Relaxed crystal structures

K2Y4Sn2S11 (P4/ncc), relaxed in r2SCAN+rVV10:
{"group": "P4/ncc", "origin": 2, "cell": {"a": 8.599, "c": 28.007}, "sites": [["K", "4c", 0.25, 0.25, 0.126], ["K", "4c", 0.25, 0.25, 0.3037], ["Y", "16g", 0.0514, 0.644, 0.0549], ["Sn", "8e", 0.75, 0.25, 0.1907], ["S", "4c", 0.25, 0.25, 0.4414], ["S", "8f", 0.1016, 0.8984, 0.25], ["S", "16g", 0.0574, 0.646, 0.9548], ["S", "16g", 0.0727, 0.5879, 0.1486]]}

KYSiS4 (P21), relaxed in r2SCAN+rVV10:
{"group": "P2_1", "cell": {"a": 6.366, "b": 6.571, "c": 8.487, "beta": 107.83}, "sites": [["K", "2a", 0.7324, 0.76, 0.9355], ["Y", "2a", 0.2303, 0.2402, 0.5509], ["Si", "2a", 0.7812, 0.2761, 0.6782], ["S", "2a", 0.585, 0.2755, 0.8364], ["S", "2a", 0.5802, 0.327, 0.431], ["S", "2a", 0.0223, 0.5106, 0.7245], ["S", "2a", -0.0196, 1.0104, 0.7066]]}

K4BaY6S12 (C2/m), relaxed in r2SCAN+rVV10:
{"group": "C2/m", "cell": {"a": 6.975, "b": 12.084, "c": 14.748, "beta": 99.05}, "sites": [["Ba", "2a", 0, 0, 0], ["K", "4g", 0, 0.3331, 0], ["K", "4h", 0, 0.1666, 0.5], ["Y", "4i", 0.7496, 0, 0.2524], ["Y", "8j", 0.7515, 0.3337, 0.2524], ["S", "4i", 0.3793, 0, 0.1439], ["S", "8j", 0.3825, 0.3345, 0.1438], ["S", "4i", 0.1139, 0, 0.3481], ["S", "8j", 0.117, 0.3322, 0.3476]]}

KYCd2S4 (R3m), relaxed in r2SCAN+rVV10:
{"group": "R3m", "cell": {"a": 4.077, "c": 42.214}, "sites": [["K", "3a", 0, 0, 0], ["Y", "3a", 0, 0, 0.4188], ["Cd", "3a", 0, 0, 0.1786], ["Cd", "3a", 0, 0, 0.5927], ["S", "3a", 0, 0, 0.7173], ["S", "3a", 0, 0, 0.1188], ["S", "3a", 0, 0, 0.5331], ["S", "3a", 0, 0, 0.2831]]}

KYCdSeS2 (R3m), relaxed in r2SCAN+rVV10:
{"group": "R3m", "cell": {"a": 4.118, "c": 32.52}, "sites": [["K", "3a", 0, 0, 0], ["Y", "3a", 0, 0, 0.7769], ["Cd", "3a", 0, 0, 0.2301], ["S", "3a", 0, 0, 0.3987], ["S", "3a", 0, 0, 0.1528], ["Se", "3a", 0, 0, 0.5982]]}

KYMgSeS2 (R3m), relaxed in r2SCAN:
{"group": "R3m", "cell": {"a": 4.093, "c": 32.425}, "sites": [["K", "3a", 0, 0, 0], ["Y", "3a", 0, 0, 0.7788], ["Mg", "3a", 0, 0, 0.2312], ["S", "3a", 0, 0, 0.4002], ["S", "3a", 0, 0, 0.1559], ["Se", "3a", 0, 0, 0.5958]]}

KYMgCdSe2S2 (R3m), relaxed in r2SCAN:
{"group": "R3m", "cell": {"a": 4.159, "c": 42.871}, "sites": [["K", "3a", 0, 0, 0], ["Y", "3a", 0, 0, 0.4173], ["Mg", "3a", 0, 0, 0.1733], ["Cd", "3a", 0, 0, 0.5882], ["S", "3a", 0, 0, 0.717], ["S", "3a", 0, 0, 0.1162], ["Se", "3a", 0, 0, 0.5267], ["Se", "3a", 0, 0, 0.281]]}

KYMgCdSeS3 (R3m), relaxed in r2SCAN+rVV10:
{"group": "R3m", "cell": {"a": 4.094, "c": 42.186}, "sites": [["K", "3a", 0, 0, 0], ["Y", "3a", 0, 0, 0.4186], ["Mg", "3a", 0, 0, 0.1764], ["Cd", "3a", 0, 0, 0.5864], ["S", "3a", 0, 0, 0.7172], ["S", "3a", 0, 0, 0.1185], ["S", "3a", 0, 0, 0.5266], ["Se", "3a", 0, 0, 0.2804]]}

K3Y3AgMgGaSe3S6 (P1), relaxed in r2SCAN:
{"group": "P1", "cell": {"a": 7.091, "b": 7.089, "c": 10.969, "alpha": 83.8, "beta": 102.46, "gamma": 120}, "sites": [["K", "1a", 0, 0, 0], ["K", "1a", 0.3276, 0.6493, 0.0007], ["K", "1a", 0.6787, 0.3276, 0.0005], ["Y", "1a", 0.7787, -0.0034, 0.3388], ["Y", "1a", 0.1101, 0.6532, 0.339], ["Y", "1a", 0.4556, 0.3273, 0.3388], ["Ga", "1a", 0.2346, -0.0078, 0.6981], ["Mg", "1a", 0.565, 0.6589, 0.6891], ["Ag", "1a", 0.9023, 0.3253, 0.7013], ["S", "1a", 0.162, -0.0075, 0.4806], ["S", "1a", 0.4902, 0.6587, 0.4656], ["S", "1a", 0.8238, 0.3258, 0.4647], ["S", "1a", 0.3975, -0.0095, 0.2007], ["S", "1a", 0.0711, 0.323, 0.2023], ["S", "1a", 0.7381, 0.6635, 0.2007], ["Se", "1a", 0.57, -0.0228, 0.7849], ["Se", "1a", 0.2787, 0.3139, 0.7849], ["Se", "1a", 0.942, 0.6855, 0.7847]]}

K3Y3AgMg4GaSe3S9 (P1), relaxed in r2SCAN:
{"group": "P1", "cell": {"a": 7.065, "b": 7.065, "c": 14.126, "alpha": 85.23, "beta": 99.59, "gamma": 120}, "sites": [["K", "1a", 0.6667, 0, 0], ["K", "1a", -0.0118, 0.6491, 0], ["K", "1a", 0.3161, 0.3278, 0], ["Y", "1a", 0.0767, -0.0085, 0.2585], ["Y", "1a", 0.4114, 0.6598, 0.2611], ["Y", "1a", 0.7437, 0.3253, 0.2628], ["Ga", "1a", 0.2467, -0.0077, 0.7687], ["Mg", "1a", 0.5767, 0.659, 0.7588], ["Mg", "1a", 0.8364, -0.004, 0.5382], ["Mg", "1a", 0.1662, 0.6552, 0.5383], ["Mg", "1a", 0.507, 0.3258, 0.5382], ["Ag", "1a", 0.9116, 0.3255, 0.764], ["S", "1a", 0.1907, -0.0077, 0.6007], ["S", "1a", 0.5191, 0.659, 0.586], ["S", "1a", 0.8514, 0.3257, 0.5829], ["S", "1a", 0.7812, -0.0094, 0.362], ["S", "1a", 0.1128, 0.6638, 0.362], ["S", "1a", 0.439, 0.3225, 0.362], ["S", "1a", 0.3772, -0.0069, 0.1537], ["S", "1a", 0.0411, 0.327, 0.1551], ["S", "1a", 0.7068, 0.6566, 0.1538], ["Se", "1a", 0.9457, -0.0219, 0.8339], ["Se", "1a", 0.2825, 0.6839, 0.8338], ["Se", "1a", 0.5767, 0.315, 0.8338]]}

K3Y3AgMg4GaSe3S9 (P3), relaxed in r2SCAN:
{"group": "P3", "cell": {"a": 7.05, "c": 13.979}, "sites": [["K", "3d", 0.3432, 0.0077, 0], ["Y", "3d", 0.6667, -0.0005, 0.2605], ["Ga", "1a", 0, 0, 0.7696], ["Mg", "1b", "1/3", "2/3", 0.7596], ["Mg", "3d", 0.3374, 0.0038, 0.538], ["Ag", "1c", "2/3", "1/3", 0.7642], ["S", "1a", 0, 0, 0.6019], ["S", "1b", "1/3", "2/3", 0.5873], ["S", "1c", "2/3", "1/3", 0.5843], ["S", "3d", 0.3305, -0.0009, 0.3624], ["S", "1a", 0, 0, 0.1538], ["S", "1b", "1/3", "2/3", 0.1542], ["S", "1c", "2/3", "1/3", 0.1554], ["Se", "3d", 0.6772, 0.9859, 0.8349]]}

K3Y3AgMg3CdAlSe5S7 (P1), relaxed in r2SCAN+rVV10:
{"group": "P1", "cell": {"a": 7.11, "b": 7.11, "c": 14.148, "alpha": 85.21, "beta": 99.63, "gamma": 120}, "sites": [["K", "1a", 0.6667, 0, 0], ["K", "1a", 0.9808, 0.6494, -0.0001], ["K", "1a", 0.3165, 0.3357, -0.0001], ["Y", "1a", 0.0736, 0.9944, 0.2535], ["Y", "1a", 0.4083, 0.6628, 0.2587], ["Y", "1a", 0.7401, 0.3274, 0.2592], ["Al", "1a", 0.245, 0.995, 0.7707], ["Cd", "1a", 0.5761, 0.6617, 0.7639], ["Mg", "1a", 0.8476, 1.0022, 0.5321], ["Mg", "1a", 0.1582, 0.6698, 0.5321], ["Mg", "1a", 0.4906, 0.3129, 0.5321], ["Ag", "1a", 0.9129, 0.3283, 0.7744], ["S", "1a", 0.1894, 0.995, 0.6041], ["Se", "1a", 0.5144, 0.6617, 0.5788], ["Se", "1a", 0.8504, 0.3282, 0.5872], ["S", "1a", 0.7807, 0.9946, 0.3569], ["S", "1a", 0.1073, 0.6679, 0.357], ["S", "1a", 0.4337, 0.3222, 0.357], ["S", "1a", 0.3754, 0.9951, 0.1514], ["S", "1a", 0.0391, 0.3313, 0.153], ["S", "1a", 0.7026, 0.6583, 0.152], ["Se", "1a", 0.9567, 0.9884, 0.8389], ["Se", "1a", 0.2742, 0.6906, 0.8388], ["Se", "1a", 0.5721, 0.306, 0.8387]]}
